Relaxed crystal structures

Pr2O2(CN2) (P-3m1), relaxed in r2SCAN:
{"group": "P-3m1", "cell": {"a": 3.949, "c": 8.387}, "sites": [["Pr", "2d", "1/3", "2/3", 0.3184], ["C", "1a", 0, 0, 0], ["O", "2d", "1/3", "2/3", 0.6037], ["N", "2c", 0, 0, 0.1465]]}

Pr2AlO3N (I4mm), relaxed in r2SCAN:
{"group": "I4mm", "cell": {"a": 3.737, "c": 12.651}, "sites": [["Al", "2a", 0, 0, 0], ["O", "4b", 0, 0.5, 0.9883], ["N", "2a", 0, 0, 0.16], ["O", "2a", 0, 0, 0.8298], ["Pr", "2a", 0, 0, 0.3498], ["Pr", "2a", 0, 0, 0.6374]]}

SrPrAlO4 (I4mm), relaxed in r2SCAN:
{"group": "I4mm", "cell": {"a": 3.748, "c": 12.456}, "sites": [["Al", "2a", 0, 0, 0], ["O", "4b", 0, 0.5, 0.9895], ["O", "2a", 0, 0, 0.1581], ["O", "2a", 0, 0, 0.8338], ["Pr", "2a", 0, 0, 0.3541], ["Sr", "2a", 0, 0, 0.6377]]}

Pr2PdO4 (I4/mmm), relaxed in r2SCAN:
{"group": "I4/mmm", "cell": {"a": 4.049, "c": 12.415}, "sites": [["Pr", "4e", 0, 0, 0.3489], ["Pd", "2a", 0, 0, 0], ["O", "4c", 0, 0.5, 0], ["O", "4d", 0, 0.5, 0.25]]}

Pr2CuO4 (I4/mmm), relaxed in r2SCAN:
{"group": "I4/mmm", "cell": {"a": 3.973, "c": 12.446}, "sites": [["Pr", "4e", 0, 0, 0.3513], ["Cu", "2a", 0, 0, 0], ["O", "4c", 0, 0.5, 0], ["O", "4d", 0, 0.5, 0.25]]}

Pr2AlO3N (Immm), relaxed in r2SCAN:
{"group": "Immm", "cell": {"a": 3.718, "b": 3.852, "c": 12.489}, "sites": [["Al", "2a", 0, 0, 0], ["O", "2b", 0.5, 0, 0], ["N", "2d", 0, 0.5, 0], ["O", "4i", 0, 0, 0.1683], ["Pr", "4i", 0, 0, 0.3632]]}

PrZnAsO (P4/nmm), relaxed in r2SCAN:
{"group": "P4/nmm", "origin": 2, "cell": {"a": 4.065, "c": 9.094}, "sites": [["Pr", "2c", 0.25, 0.25, 0.1324], ["Zn", "2b", 0.75, 0.25, 0.5], ["As", "2c", 0.25, 0.25, 0.6706], ["O", "2a", 0.75, 0.25, 0]]}

PrCuO2 (P63/mmc), relaxed in r2SCAN:
{"group": "P6_3/mmc", "cell": {"a": 3.796, "c": 11.343}, "sites": [["Pr", "2a", 0, 0, 0], ["Cu", "2c", "1/3", "2/3", 0.25], ["O", "4f", "1/3", "2/3", 0.0917]]}

Pr2MgO4 (I4/mmm), relaxed in r2SCAN:
{"group": "I4/mmm", "cell": {"a": 4.051, "c": 12.221}, "sites": [["Pr", "4e", 0, 0, 0.3523], ["Mg", "2a", 0, 0, 0], ["O", "4c", 0, 0.5, 0], ["O", "4d", 0, 0.5, 0.25]]}

Pr2NiO4 (I4/mmm), relaxed in r2SCAN:
{"group": "I4/mmm", "cell": {"a": 3.838, "c": 12.44}, "sites": [["Pr", "4e", 0, 0, 0.3647], ["Ni", "2a", 0, 0, 0], ["O", "4c", 0, 0.5, 0], ["O", "4e", 0, 0, 0.1762]]}
